Relaxed crystal structures

NaAlSi2O6 (C2/c), relaxed in PBE:
{"group": "C2/c", "cell": {"a": 9.564, "b": 8.665, "c": 5.291, "beta": 107.83}, "sites": [["Na", "4e", 0, 0.2002, 0.25], ["Al", "4e", 0, 0.5954, 0.25], ["Si", "8f", 0.2102, 0.0932, 0.7742], ["O", "8f", 0.1087, 0.4241, 0.127], ["O", "8f", 0.1386, 0.2622, 0.7086], ["O", "8f", 0.1475, 0.0057, 0.9938]]}

SiO2 (I-43m), relaxed in PBE:
{"group": "I-43m", "cell": {"a": 8.856}, "sites": [["Si", "12d", 0.25, 0.5, 0], ["O", "24g", 0.3543, 0.3543, 0.0393]]}

SiO2 (I4/mcm), relaxed in PBE:
{"group": "I4/mcm", "cell": {"a": 6.146, "c": 4.723}, "sites": [["Si", "4b", 0, 0.5, 0.25], ["O", "8h", 0.1364, 0.6364, 0]]}

SiO2 (Fd-3m), relaxed in PBE:
{"group": "Fd-3m", "origin": 1, "cell": {"a": 7.461}, "sites": [["Si", "8a", 0, 0, 0], ["O", "16c", 0.125, 0.125, 0.125]]}

SiB2O5 (I-4), relaxed in PBE:
{"group": "I-4", "cell": {"a": 7.091, "c": 16.064}, "sites": [["Si", "2a", 0, 0, 0], ["Si", "2c", 0, 0.5, 0.25], ["B", "8g", 0.0357, 0.1695, 0.1472], ["O", "8g", 0.0401, 0.1807, 0.0613], ["O", "4e", 0, 0, 0.1875], ["O", "8g", 0.0719, 0.3262, 0.193]]}

Si3B4O12 (R3), relaxed in PBE:
{"group": "R3", "cell": {"a": 15.079, "c": 7.875}, "sites": [["Si", "9b", 0.3184, 0.039, 0.1667], ["B", "3a", 0, 0, -0.0207], ["B", "9b", 0.1425, 0.9594, -0.0132], ["O", "9b", 0.3593, -0.0005, 0.0066], ["O", "9b", 0.2062, 0.0233, 0.1135], ["O", "9b", 0.1745, 0.9111, 0.8733], ["O", "9b", 0.0436, 0.9392, -0.0271]]}

SiB3O6 (C2), relaxed in PBE:
{"group": "C2", "cell": {"a": 12.113, "b": 12.091, "c": 9.376, "beta": 121.52}, "sites": [["Si", "4c", 0.0743, 0, 0.9173], ["B", "2a", 0, 0.8091, 0], ["B", "2a", 0, 0.6665, 0], ["B", "4c", 0.276, 0.0936, 0.9259], ["B", "4c", 0.0683, 0.0997, 0.6602], ["O", "2a", 0, 0.0607, 0], ["O", "4c", 0.0646, 0.8657, 0.9369], ["O", "4c", 0.2259, 0.0392, 1.0094], ["O", "4c", 0.0073, 0.0336, 0.7192], ["O", "4c", 0.1968, 0.1305, 0.7622], ["O", "4c", 0.4061, 0.106, 1.004], ["O", "2b", 0, 0.1372, 0.5]]}

AlB3O6 (I41md), relaxed in PBE:
{"group": "I4_1md", "cell": {"a": 7.663, "c": 26.406}, "sites": [["Al", "4a", 0, 0, 0], ["B", "4a", 0, 0, 0.8857], ["B", "8b", 0, 0.3426, 0.0567], ["O", "4a", 0, 0, 0.9366], ["O", "4a", 0, 0, 0.7805], ["O", "8b", 0, 0.1904, 0.0311], ["O", "8b", 0, 0.343, 0.1093]]}

Si3B4O12 (P1), relaxed in PBE:
{"group": "P1", "cell": {"a": 9.495, "b": 9.79, "c": 7.645, "alpha": 115.43, "beta": 113.02, "gamma": 56.32}, "sites": [["Si", "1a", 0.0801, 0.0811, 0.9841], ["Si", "1a", 0.943, 0.9067, 0.0434], ["Si", "1a", 0.9033, 0.7527, 0.2623], ["B", "1a", -0.007, 0.8437, 0.6858], ["B", "1a", 0.3137, 0.1917, 0.12], ["B", "1a", 0.0087, 0.4066, 0.1015], ["B", "1a", 0.6402, 1.0359, 0.1481], ["O", "1a", 1.0494, 0.0158, 0.1244], ["O", "1a", 0.0421, 0.9702, 0.7542], ["O", "1a", 0.9565, 0.8038, 0.8102], ["O", "1a", -0.0177, 0.7525, 0.4915], ["O", "1a", 0.2778, 0.0557, 0.0472], ["O", "1a", 0.9502, 0.2861, 0.0089], ["O", "1a", 0.1838, 0.3594, 0.1575], ["O", "1a", 0.4758, 0.1678, 0.1507], ["O", "1a", 0.8903, 0.5756, 0.1363], ["O", "1a", 0.0187, 0.7752, 0.1724], ["O", "1a", 0.7389, 0.0374, 0.0566], ["O", "1a", 0.7059, 0.9125, 0.2405]]}
